Relaxed structures: amorphous SiO2/HfO2 with an oxide layer of 75% U and 25% Nd

Each slab has the added oxide between SiO2 below and HfO2 above. Learned potentials melted, quenched and relaxed it. DFT then relaxed only its middle, for up to 12 steps.

A slab (Hf24Nd2O117Si24U6), relaxed in r2SCAN:
173
Lattice="10.5 0 0 0 10.5 0 0 0 30" pbc="T T F"
O 3.696 0.195 5.087
O 1.957 2.213 5.125
O 0.95 10.071 5.174
O 6.264 9.827 5.287
Si 2.177 0.62 5.547
O 7.103 7.134 5.46
O 8.821 9.131 5.47
O 6.562 4.452 5.555
O 1.336 4.87 5.641
O 9.173 5.46 5.551
O 0.394 7.495 5.802
Si 5.102 0.3 5.943
O 3.919 3.954 5.899
Si 7.304 8.705 5.915
Si 2.313 3.588 5.991
Si 7.601 5.665 5.997
Si 10.387 9.056 5.958
O 5.554 1.892 6.063
Si 0.138 5.901 6.152
Si 5.445 3.518 6.357
O 2.238 0.575 7.155
O 4.855 10.169 7.428
O 2.057 3.175 7.538
O 6.982 8.707 7.529
O 10.259 9.547 7.5
O 7.612 5.646 7.62
O 0.058 5.784 7.766
O 5.776 3.847 7.947
Si 1.889 1.726 8.223
O 4.657 7.613 8.333
Si 5.565 8.991 8.293
O 0.335 1.472 8.619
Si 6.919 4.729 8.751
Si 10.296 10.442 8.829
Si 10.137 6.076 9.267
O 8.798 10.415 9.442
O 2.726 1.354 9.559
O 7.977 3.916 9.611
O 6.109 5.792 9.705
Si 4.735 6.648 9.691
O 6.14 9.685 9.651
O 0.968 9.815 9.79
O 3.432 5.707 9.861
O 8.929 6.825 9.85
O 0.858 5.686 10.157
Si 7.467 10.301 10.394
Si 2.21 0.119 10.516
O 3.432 9.627 10.838
Si 2.236 5.887 10.97
O 7.218 1.241 11.107
O 4.934 7.514 11.062
O 9.922 2.102 11.458
O 7.771 9.139 11.526
O 2.373 7.382 11.555
U 8.168 3.13 11.755
Nd 7.625 6.545 11.832
Si 3.689 8.344 11.816
O 1.658 0.715 11.894
O 9.173 4.811 11.973
O 6.664 4.289 12.08
O 2.152 4.826 12.173
Si 0.217 1.104 12.489
O 9.809 10.291 12.707
Si 8.487 9.418 13.015
O 4.003 8.612 13.325
O 8.884 7.885 13.389
Si 2.478 5.175 13.735
O 4.016 5.724 13.766
O 0.504 1.89 13.85
O 8.28 2.364 13.913
O 7.35 10.134 13.898
O 7.824 5.684 14.205
O 5.586 3.034 14.345
O 1.576 6.363 14.415
O 2.389 3.845 14.641
Hf 6.628 1.28 14.778
O 10.119 4.405 14.848
U 5.754 4.921 14.93
U 9.681 6.24 14.945
Nd 3.538 7.721 15.346
O 2.869 10.16 15.337
O 5.714 6.75 15.412
O 10.036 0.001 15.594
U 9.942 2.153 15.593
O 10.256 7.95 15.846
O 7.937 1.291 16.23
Si 2.802 3.876 16.223
O 5.505 0.599 16.318
O 3.983 4.994 16.429
O 3.526 2.462 16.533
O 1.025 1.752 16.596
O 6.401 4.13 16.633
Si 10.163 9.361 16.724
O 8.985 5.841 16.866
U 3.079 0.451 16.989
O 9.134 3.28 17.168
O 1.551 4.256 17.151
O 3.588 8.969 17.555
O 8.803 9.364 17.622
O 0.993 9.423 17.661
Hf 7.04 0.431 17.781
Si 8.857 4.659 18.003
O 6.086 9.18 17.981
O 5.192 6.459 18.328
Hf 5.337 4.478 18.409
O 3.126 1.195 18.797
O 6.398 1.978 18.883
O 7.474 4.859 18.867
Hf 1.374 3.557 19.028
O 10.138 4.709 19.034
O 0.201 1.979 19.144
O 3.427 4.119 19.174
O 10.25 7.267 19.217
O 2.925 6.927 19.283
U 4.99 8.265 19.317
Hf 1.497 8.356 19.508
Hf 8.77 8.594 19.624
O 7.013 7.564 19.703
O 7.939 10.473 19.725
O 2.898 9.462 20.332
O 10.451 9.628 20.337
O 5.32 10.175 20.429
O 5.369 4.819 20.512
Hf 3.353 5.63 20.743
Hf 3.467 0.774 20.846
Hf 10.278 1.048 20.775
Hf 6.729 1.252 20.759
O 1.508 4.665 20.776
Hf 7.101 5.828 20.851
Hf 10.311 5.889 20.852
O 4.848 7.262 21.184
O 1.668 1.763 21.276
O 8.558 1.964 21.338
O 4.968 2.076 21.35
O 8.676 4.819 21.254
O 1.45 7.245 21.318
O 8.743 7.392 21.349
O 3.321 0.815 22.959
O 6.826 0.815 22.959
O 10.324 0.815 22.96
O 3.329 6.066 22.959
O 6.83 6.065 22.956
O 10.326 6.064 22.958
O 3.33 3.342 23.159
O 6.831 3.344 23.156
O 10.329 3.343 23.157
O 3.329 8.594 23.153
O 6.827 8.593 23.151
O 10.329 8.593 23.153
Hf 1.578 2.231 23.445
Hf 5.081 2.233 23.443
Hf 8.579 2.23 23.445
Hf 1.579 7.482 23.44
Hf 5.078 7.481 23.439
Hf 8.578 7.481 23.438
Hf 3.33 4.817 24.545
Hf 6.831 4.82 24.543
Hf 10.329 4.817 24.545
Hf 3.327 10.068 24.544
Hf 6.827 10.066 24.542
Hf 10.327 10.067 24.543
O 1.576 0.863 24.917
O 5.075 0.864 24.915
O 8.577 0.864 24.92
O 1.579 6.112 24.914
O 5.081 6.113 24.913
O 8.578 6.116 24.916
O 1.578 3.671 24.973
O 5.082 3.673 24.97
O 8.579 3.674 24.97
O 1.577 8.922 24.965
O 5.078 8.921 24.966
O 8.576 8.922 24.962

A slab (Hf24Nd2O117Si24U6), relaxed in r2SCAN:
173
Lattice="10.5 0 0 0 10.5 0 0 0 30" pbc="T T F"
O 8.274 3.358 5.083
O 6.327 1.685 5.165
O 5.627 4.313 5.399
O 10.084 5.055 5.492
O 4.597 10.316 5.524
O 1.891 0.118 5.623
Si 6.782 3.162 5.655
O 0.167 2.249 5.798
Si 9.652 3.538 5.939
O 1.067 7.062 5.945
O 9.786 10.264 5.924
O 9.02 7.674 5.965
O 7.184 9.766 6.027
Si 5.993 0.391 6.092
O 3.303 5.57 6.24
O 3.271 8.268 6.164
Si 3.222 9.884 6.245
Si 0.534 0.724 6.327
Si 10.114 6.482 6.303
Si 8.67 9.215 6.455
Si 4.653 4.762 6.664
Si 2.508 6.942 6.657
O 6.888 3.154 7.283
O 4.352 3.371 7.501
O 9.363 3.619 7.522
O 5.704 0.952 7.616
O 5.41 5.811 7.63
O 3.261 10.345 7.797
O 9.987 6.098 7.895
O 0.81 0.624 7.956
Si 5.638 2.513 8.089
O 8.748 9.251 8.077
O 2.224 7.022 8.249
Si 9.175 4.836 8.561
O 6.569 7.898 8.575
Si 2.168 0.381 8.846
O 7.698 5.417 8.825
Si 6.348 6.304 8.83
Si 7.654 8.912 9.223
O 2.737 1.721 9.569
Si 1.857 7.865 9.643
O 5.916 2.212 9.684
O 1.982 9.509 9.717
O 6.931 10.254 9.686
O 9.714 4.581 10.032
O 5.649 6.034 10.246
O 0.381 7.639 10.302
O 1.713 3.959 10.509
O 8.354 8.175 10.48
Si 6.29 0.89 10.626
Si 2.958 2.929 10.644
O 4.265 3.852 10.711
O 2.894 7.168 10.654
Si 0.204 3.888 11.05
O 10.184 2.38 11.265
Si 9.768 8.352 11.264
O 4.949 0.264 11.358
Si 5.244 4.991 11.417
O 10.017 9.947 11.525
O 7.398 1.244 11.763
O 2.839 2.174 12.084
O 6.504 4.44 12.224
Si 3.287 7.076 12.205
O 4.296 5.845 12.434
O 0.052 4.728 12.457
O 3.937 8.501 12.571
U 9.365 1.106 12.677
O 9.627 7.623 12.72
Si 4.687 9.92 12.764
O 1.954 6.663 13.089
Nd 8.176 4.951 13.604
Si 1.123 5.351 13.596
O 6.055 9.856 13.565
O 3.701 0.311 13.75
O 0.656 1.465 13.703
O 8.392 2.579 13.889
O 6.626 6.884 13.945
O 2.115 4.145 13.978
U 2.608 2.04 14.053
O 1.283 9.136 14.133
O 8.848 10.325 14.068
O 0.051 5.874 14.691
U 10.402 8.213 14.733
Nd 6.739 1.021 14.832
O 4.823 2.539 15.299
O 4.329 8.178 15.482
O 8.857 7.675 15.627
O 4.728 5.376 15.695
U 5.982 7.06 15.679
O 7.508 5.375 15.848
O 2.257 2.196 15.867
O 6.908 9.393 16.098
O 10.006 9.756 16.524
O 1.431 7.444 16.638
U 3.957 3.742 16.753
O 2.308 4.897 16.78
O 7.867 1.08 17.177
Hf 3.233 8.111 17.163
U 8.369 9.373 17.39
Hf 8.389 5.558 17.615
O 7.386 7.397 17.66
O 4.983 7.283 17.793
Hf 1.177 5.926 18.024
O 3.468 2.241 18.096
O 7.747 3.671 18.068
O 10.149 4.561 18.146
O 5.272 4.285 18.191
O 9.82 7.091 18.235
O 3.12 9.713 18.196
Si 7.936 2.122 18.409
O 6.694 9.496 18.963
O 9.423 2.005 19.148
O 2.601 7.093 19.062
O 9.647 9.576 19.245
O 6.579 1.93 19.346
O 2.499 4.415 19.322
O 7.46 5.746 19.463
Hf 6.204 7.445 19.471
Hf 2.896 2.31 19.939
Hf 6.258 4.096 19.942
O 1.576 0.664 20.148
Hf 9.932 4.055 20.136
Hf 9.893 7.671 20.146
Hf 2.886 9.592 20.129
O 0.446 5.876 20.266
O 5.024 5.914 20.331
O 4.195 0.708 20.401
Hf 6.213 0.208 20.451
Hf 9.963 0.578 20.505
Hf 3.093 5.756 20.525
O 4.718 8.58 20.677
O 0.947 2.992 20.794
O 4.511 3.309 20.798
O 8.116 3.548 20.823
O 8.02 7.977 20.765
O 1.117 8.545 20.806
O 8.079 0.605 21.007
O 2.84 4.532 22.391
O 6.341 4.536 22.392
O 9.832 4.537 22.393
O 2.84 9.781 22.386
O 6.341 9.785 22.388
O 9.831 9.785 22.387
O 2.843 2.006 22.582
O 6.345 2.008 22.587
O 9.842 2.009 22.585
O 2.842 7.255 22.584
O 6.342 7.257 22.588
O 9.841 7.258 22.585
Hf 1.093 3.121 22.873
Hf 4.593 3.121 22.873
Hf 8.092 3.126 22.876
Hf 1.093 8.369 22.869
Hf 4.594 8.37 22.87
Hf 8.092 8.375 22.873
Hf 2.843 0.534 23.969
Hf 6.343 0.535 23.973
Hf 9.841 0.536 23.972
Hf 2.842 5.784 23.974
Hf 6.343 5.785 23.977
Hf 9.841 5.787 23.977
O 1.091 4.491 24.345
O 4.592 4.49 24.347
O 1.09 9.74 24.339
O 4.592 9.739 24.342
O 8.091 9.741 24.349
O 1.094 1.681 24.398
O 4.592 1.681 24.399
O 8.094 1.683 24.4
O 8.09 4.492 24.355
O 1.093 6.932 24.399
O 4.592 6.932 24.401
O 8.094 6.934 24.402

A slab (Hf24Nd2O117Si24U6), relaxed in r2SCAN:
173
Lattice="10.5 0 0 0 10.5 0 0 0 31" pbc="T T F"
O 10.432 10.447 5.425
O 2.629 0.649 5.525
O 0.204 5.222 5.523
O 7.85 9.579 5.548
O 2.8 4.302 5.642
O 0.784 2.546 5.703
O 8.093 5.905 5.713
O 5.471 4.987 5.754
O 6.049 7.687 5.907
O 9.876 7.841 5.876
O 5.212 10.276 5.921
Si 1.084 0.961 6.006
Si 1.238 4.073 6.104
Si 9.383 9.387 6.118
O 4.524 2.376 6.238
Si 6.55 6.152 6.221
Si 9.622 6.257 6.223
Si 4.257 4.004 6.337
Si 6.425 9.243 6.306
Si 4.026 0.804 6.394
O 1.032 0.646 7.594
O 1.184 4.244 7.716
O 9.28 9.691 7.723
O 6.723 6.075 7.815
O 9.85 6.064 7.842
O 3.598 0.367 7.927
O 4.113 4.438 7.895
O 6.734 9.429 7.908
Si 2.177 0.593 8.716
Si 0.467 5.274 8.736
Si 8.024 10.09 8.671
O 7.815 1.216 8.762
O 5.628 2.714 9.041
Si 4.779 4.073 9.323
Si 6.277 6.527 9.253
O 5.049 7.608 9.286
O 2.343 2.014 9.425
O 1.56 6.224 9.472
Si 6.971 2.134 9.824
O 1.605 10.049 9.81
O 10.206 4.43 9.884
O 7.61 7.118 9.915
O 5.74 5.192 9.973
O 7.994 9.586 10.209
O 7.978 3.273 10.43
O 3.667 3.919 10.482
Si 2.835 2.598 10.833
Si 4.609 8.149 10.752
O 4.227 9.71 10.828
Si 1.783 6.796 10.98
O 6.468 1.323 11.136
Si 9.156 4.157 11.07
Si 7.529 8.27 11.053
O 3.318 7.266 11.223
O 0.733 8.065 11.158
Si 1.049 9.649 11.278
O 5.995 8.088 11.629
O 3.712 1.574 11.701
O 1.528 2.917 11.656
O 8.569 5.566 11.671
O 10.266 10.392 11.88
Si 3.67 0.024 12.127
O 1.138 5.865 12.12
O 8.568 8.081 12.258
O 2.176 9.963 12.375
O 9.896 3.797 12.504
Si 7.009 1.226 12.667
O 8.588 1.548 12.674
U 9.757 6.544 13.011
Si 0.811 3.176 13.054
Si 9.817 0.684 13.227
O 6.867 10.239 13.277
O 4.377 10.318 13.53
O 6.359 2.397 13.607
O 0.446 1.744 13.762
O 1.69 3.953 14.122
O 0.13 7.87 14.095
O 5.017 7.697 14.507
O 9.496 10.407 14.6
O 9.316 5.668 14.774
U 5.684 9.421 14.904
O 7.941 8.167 14.966
O 4.069 5.1 15.352
U 6.49 2.824 15.655
O 6.281 0.558 15.794
O 4.447 2.534 15.819
O 8.413 2.707 15.933
Hf 2.628 3.631 15.882
O 6.692 4.982 15.9
U 9.494 8.653 15.892
O 3.927 9.849 16.166
O 0.399 3.758 16.449
U 5.137 6.253 16.426
O 0.588 6.709 16.504
O 0.708 9.652 16.468
Nd 10.303 1.405 16.732
O 6.033 7.842 16.81
O 2.224 1.93 16.862
U 9.817 5.317 16.941
O 3.357 7.163 17.329
Hf 2.428 8.937 17.262
O 8.685 9.862 17.258
O 8.747 6.963 17.415
Hf 4.29 1.05 17.539
O 6.264 2.669 17.643
O 2.787 4.572 17.618
O 5.735 0.173 18.514
O 5.888 5.539 18.608
O 3.145 10.096 18.594
O 8.533 4.732 18.71
O 0.631 4.976 18.849
O 1.327 8.078 18.834
O 0.622 1.697 18.859
O 8.499 1.495 18.984
O 3.789 2.097 19.115
Hf 2.175 3.091 19.052
Hf 2.411 6.249 19.079
O 6.724 8.373 19.201
Hf 7.545 10.185 19.195
Hf 7.413 3.164 19.323
Hf 7.498 6.637 19.288
O 3.985 7.027 20.028
O 3.143 4.601 20.102
O 9.357 9.849 20.133
Nd 4.678 9.217 20.246
O 9.291 6.792 20.301
Hf 10.143 1.351 20.517
Hf 0.227 8.418 20.508
O 6.041 3.512 20.576
Hf 10.122 4.886 20.608
Hf 4.995 5.201 20.601
O 9.008 3.176 20.753
O 1.097 3.123 20.939
O 1.247 6.556 20.929
O 6.693 10.35 21.008
O 6.697 6.41 21.098
O 1.135 10.182 21.071
O 5.09 8.584 22.47
O 10.446 4.992 22.624
O 5.066 5.253 22.621
O 10.374 1.365 22.66
O 10.424 8.327 22.651
O 5.256 1.493 22.813
O 2.522 4.996 22.815
O 2.444 8.458 22.756
O 2.462 1.34 22.901
Hf 1.622 3.204 23.043
Hf 6.448 10.153 23.049
O 7.717 4.697 23.105
Hf 1.415 6.659 23.062
Hf 1.333 10.155 23.126
Hf 6.658 6.523 23.232
O 7.693 8.549 23.276
O 7.767 1.065 23.701
Hf 6.569 3.002 24.191
Hf 3.932 8.431 24.17
Hf 9.296 4.882 24.289
Hf 4.051 5.132 24.324
Hf 9.354 8.224 24.327
Hf 3.984 1.245 24.423
Hf 9.529 1.545 24.422
O 3.208 3.209 24.493
O 0.292 3.208 24.569
O 0.102 6.634 24.631
O 5.28 6.961 24.607
O 5.227 9.968 24.619
O 8.162 6.574 24.75
O 2.788 6.749 24.66
O 2.677 10.091 24.732
O 10.2 10.119 24.775
O 8.379 3.154 25.131
O 5.74 4.487 25.111
O 5.509 1.935 25.431

A slab (Hf24Nd2O117Si24U6), relaxed in r2SCAN:
173
Lattice="10.5 0 0 0 10.5 0 0 0 30" pbc="T T F"
O 8.019 7.15 5.054
O 6.321 9.27 5.159
O 5.318 6.712 5.306
O 4.869 4.063 5.447
O 8.17 0.663 5.509
Si 6.573 7.713 5.632
O 5.598 1.404 5.681
O 0.346 6.641 5.701
Si 6.651 0.181 5.946
O 3.066 2.214 5.859
Si 4.449 5.534 6.046
O 2.818 5.676 5.952
O 0.367 1.914 6.097
Si 9.285 6.987 6.092
Si 4.62 2.615 6.179
O 8.524 3.012 6.278
Si 9.27 1.555 6.374
O 1.88 10.378 6.424
Si 1.857 1.486 6.656
Si 1.638 6.504 6.703
O 9.398 8.479 6.745
O 8.886 5.684 6.975
O 2.342 7.92 7.023
O 6.735 7.722 7.252
Si 8.494 4.187 7.391
O 6.513 10.289 7.544
O 4.791 5.529 7.642
O 9.37 0.597 7.697
Si 1.972 9.331 7.658
O 4.869 2.918 7.78
Si 9.541 9.507 8.001
O 7.057 4.287 8.091
O 2.27 1.735 8.244
O 1.124 5.967 8.169
O 9.59 3.572 8.419
Si 5.484 4.293 8.436
Si 6.81 8.898 8.362
O 0.569 9.319 8.494
O 3.149 9.835 8.65
O 8.329 9.044 8.98
Si 3.055 0.803 9.295
O 5.828 8.681 9.628
O 4.44 1.524 9.783
Si 1.172 5.944 9.783
Si 9.755 3.779 10.006
O 5.375 4.426 10.047
O 10.221 5.323 10.257
O 1.473 7.457 10.283
O 2.324 4.978 10.388
O 8.345 3.338 10.674
O 2.465 0.823 10.849
O 0.338 2.82 10.769
Si 5.453 8.115 11.105
Si 3.771 1.781 11.261
O 6.135 6.65 11.257
O 3.853 8.156 11.351
Si 5.657 5.103 11.514
Si 2.277 7.775 11.672
O 3.328 3.157 11.816
Si 2.714 4.811 12.006
O 4.826 1.035 12.232
Si 7.933 3.086 12.223
O 1.512 9.093 12.293
O 6.122 9.114 12.285
Si 0.479 2.882 12.383
O 6.763 4.228 12.387
O 4.302 5.236 12.372
O 2.174 6.4 12.508
O 7.42 1.607 12.693
O 1.427 4.078 12.903
O 0.851 1.382 13.006
O 9.434 3.121 13.017
Si 1.593 10.383 13.275
U 6.02 0.212 13.557
O 3.108 10.431 13.873
O 6.321 6.792 14.211
O 0.742 10.045 14.652
O 5.441 1.585 14.751
O 3.083 7.649 14.855
O 7.641 10.349 15.013
Nd 9.757 1.327 15.142
O 7.436 3.408 15.094
O 4.328 4.888 15.493
O 5.266 9.28 15.573
U 5.306 6.823 15.672
O 10.433 3.715 15.777
U 2.7 9.249 15.775
U 5.883 3.355 16.114
O 6.593 5.323 16.593
O 3.01 0.251 16.707
Nd 2.291 4.614 16.702
U 9.237 4.782 16.906
O 0.333 6.042 16.851
O 6.9 1.422 16.963
O 4.195 2.816 16.982
O 7.241 7.962 17.022
U 6.691 9.89 16.978
O 0.22 1.44 17.115
O 1.279 8.438 17.108
O 4.139 7.171 17.182
O 8.082 3.388 17.592
O 10.298 3.977 18.537
O 7.93 10.153 18.48
Hf 0.618 7.311 18.584
O 2.312 3.378 18.686
O 2.378 5.947 18.724
O 8.924 6.022 18.68
O 5.772 3.35 18.843
O 5.67 8.678 18.838
O 5.548 0.775 18.897
Hf 0.637 2.006 18.925
Hf 7.351 1.983 19.047
O 2.377 0.885 19.068
Hf 4.006 2.193 19.137
O 5.788 6.189 19.179
Hf 7.472 7.434 19.297
O 9.274 1.478 19.448
Hf 3.99 7.341 19.368
O 9.63 8.444 19.396
O 2.078 8.346 19.546
O 7.695 3.577 20.402
Hf 2.206 4.667 20.421
Hf 5.889 4.66 20.447
Hf 9.446 4.681 20.412
Hf 9.101 10.135 20.403
Hf 2.419 10.042 20.528
Hf 5.737 9.976 20.485
O 4.015 3.579 20.613
O 0.516 6.069 20.727
O 0.529 0.341 20.822
O 0.589 3.421 20.768
O 4.115 8.796 20.805
O 7.443 8.802 20.756
O 4.062 0.864 20.935
O 7.347 0.854 20.894
O 3.898 6.069 20.924
O 7.621 6.078 20.916
O 2.266 4.908 22.575
O 5.761 4.909 22.578
O 9.271 4.912 22.577
O 2.261 10.159 22.57
O 5.771 10.16 22.571
O 9.265 10.161 22.57
O 2.27 2.187 22.758
O 5.764 2.188 22.763
O 9.267 2.187 22.763
O 2.267 7.433 22.768
O 5.766 7.435 22.765
O 9.264 7.436 22.766
Hf 4.016 1.069 23.049
Hf 0.517 1.068 23.05
Hf 7.515 1.07 23.051
Hf 0.515 6.317 23.06
Hf 4.016 6.316 23.06
Hf 7.515 6.319 23.057
Hf 2.268 3.652 24.156
Hf 5.765 3.652 24.158
Hf 9.269 3.652 24.156
Hf 2.266 8.903 24.154
Hf 5.767 8.904 24.154
Hf 9.266 8.907 24.155
O 0.52 4.945 24.534
O 4.011 4.943 24.534
O 7.516 4.946 24.528
O 0.515 10.197 24.525
O 4.013 10.193 24.517
O 7.518 10.199 24.526
O 0.519 2.503 24.577
O 4.016 2.499 24.583
O 7.515 2.506 24.579
O 0.514 7.755 24.583
O 4.018 7.753 24.586
O 7.514 7.756 24.583

A slab (Hf24Nd2O117Si24U6), relaxed in r2SCAN:
173
Lattice="10.5 0 0 0 10.5 0 0 0 31" pbc="T T F"
O 5.676 0.878 5.401
O 5.989 3.707 5.533
O 4.788 8.552 5.616
O 7.83 5.786 5.808
O 5.156 6.067 6.163
Si 5.198 10.013 6.22
Si 5.959 2.256 6.283
Si 6.423 5.077 6.309
O -0.001 6.681 6.255
O 2.629 6.923 6.295
Si 4.192 7.309 6.522
O 2.158 2.069 6.677
O 1.403 4.589 6.672
Si 8.938 6.659 6.663
O 8.448 8.192 6.656
O 8.978 0.225 6.891
O 7.445 2.252 6.906
O 3.774 10.405 6.889
Si 1.363 6.176 6.995
O 10.113 2.678 7.199
O 6.44 9.789 7.241
O 4.737 2.256 7.383
Si 1.163 3.161 7.359
Si 8.029 9.513 7.449
Si 3.377 1.341 7.473
Si 8.837 1.728 7.503
O 6.666 4.734 7.903
O 4.245 7.67 8.12
O 8.926 6.031 8.173
O 1.363 6.406 8.623
O 6.693 7.176 8.744
O 1.645 3.34 8.914
Si 7.486 5.762 8.857
O 2.813 1.052 8.97
O 8.643 1.626 9.111
O 8.263 9.516 9.059
Si 5.213 7.354 9.361
Si 2.648 2.45 9.817
O 3.956 3.386 9.907
Si 8.12 0.368 9.986
O 5.056 5.796 9.982
Si 0.823 6.304 10.142
O 7.876 5.545 10.422
O 6.619 0.854 10.496
O 10.079 7.331 10.514
O 4.926 8.397 10.529
Si 4.808 4.42 10.812
O 10.465 5.032 10.793
O 2.199 6.469 10.962
Si 9.221 6.072 11.219
O 9.047 0.222 11.302
O 2.319 1.942 11.304
O 6.085 3.465 11.265
Si 6.207 1.898 11.691
O 3.246 9.95 11.864
Si 4.328 8.739 12.002
O 3.985 4.866 12.134
Si 3.192 1.005 12.308
O 4.779 1.49 12.411
Si 2.92 6.079 12.354
Si 8.812 0.672 12.833
O 7.4 1.619 12.827
O 8.884 6.402 12.763
O 3.697 7.45 12.753
O 5.572 9.279 12.869
O 10.113 1.417 13.427
O 1.824 5.565 13.398
O 2.379 1.166 13.68
O 8.345 9.908 13.748
O 0.23 8.241 13.839
Si 0.974 1.666 14.337
U 6.285 10.29 14.543
O 1.065 3.263 14.581
U 9.371 7.459 14.642
Si 1.349 4.856 14.778
O 10.428 5.547 15.229
O 6.569 8.552 15.373
O 4.627 0.051 15.474
O 0.852 0.739 15.654
O 7.314 0.97 15.843
O 8.215 6.59 15.776
O 2.43 5.168 15.911
O 5.564 5.952 16.303
O 9.34 9.246 16.396
O 4.662 2.772 16.794
O 1.413 7.929 16.84
U 9.44 0.532 16.956
O 9.656 2.366 17.046
Nd 2.63 10.088 17.102
Nd 9.173 4.712 17.29
U 6.159 7.301 17.283
O 3.966 8.075 17.382
U 2.499 6.549 17.56
U 5.953 1.888 17.692
O 7.209 3.361 17.651
O 6.887 8.69 18.085
O 0.56 0.21 18.256
O 4.303 0.545 18.303
O 0.632 5.541 18.274
O 3.856 5.454 18.328
O 7.612 0.701 18.354
O 7.763 6.078 18.388
O 2.369 6.85 19.907
O 5.86 1.728 20.021
O 5.7 6.881 19.996
O 2.41 9.56 19.959
O 9.376 1.686 20.088
O 9.299 4.563 20.073
O 2.308 1.567 20.174
O 5.76 4.345 20.174
O 9.292 9.621 20.203
O 2.35 4.31 20.298
Hf 0.704 5.491 20.317
Hf 7.373 5.587 20.277
O 5.848 9.704 20.292
Hf 4.088 0.44 20.377
Hf 7.612 0.448 20.427
Hf 0.562 0.483 20.358
Hf 4.063 5.612 20.458
O 0.367 7.203 21.341
O 7.746 7.209 21.422
Hf 2.317 8.306 21.493
Hf 9.322 3.068 21.617
Hf 5.811 8.262 21.603
Hf 2.328 2.903 21.747
Hf 5.836 3.013 21.713
O 4.128 1.906 21.847
O 7.59 1.931 21.844
O 4.02 7.184 21.802
Hf 9.316 8.432 21.774
O 0.534 1.938 21.889
O 3.997 9.639 22.044
O 0.651 9.656 22.045
O 0.515 4.412 22.078
O 4.113 4.398 22.125
O 7.568 4.419 22.058
O 7.569 9.639 22.131
O 2.319 0.877 23.715
O 5.819 0.88 23.716
O 9.312 0.881 23.716
O 2.32 6.127 23.714
O 5.818 6.13 23.714
O 9.311 6.13 23.715
O 2.324 3.601 23.906
O 5.824 3.603 23.912
O 9.323 3.605 23.912
O 2.325 8.851 23.908
O 5.825 8.854 23.912
O 9.322 8.855 23.912
Hf 0.574 4.717 24.198
Hf 4.074 4.718 24.199
Hf 7.572 4.721 24.201
Hf 0.574 9.967 24.199
Hf 4.075 9.968 24.2
Hf 7.572 9.971 24.203
Hf 2.324 2.131 25.299
Hf 5.824 2.133 25.302
Hf 9.323 2.135 25.301
Hf 2.324 7.381 25.297
Hf 5.824 7.381 25.3
Hf 9.323 7.384 25.3
O 0.57 0.838 25.669
O 4.074 0.838 25.671
O 7.569 0.841 25.676
O 0.576 3.279 25.725
O 4.072 3.28 25.726
O 7.575 3.283 25.727
O 0.57 6.088 25.667
O 4.073 6.087 25.67
O 7.569 6.09 25.674
O 0.576 8.529 25.724
O 4.073 8.529 25.726
O 7.575 8.532 25.728
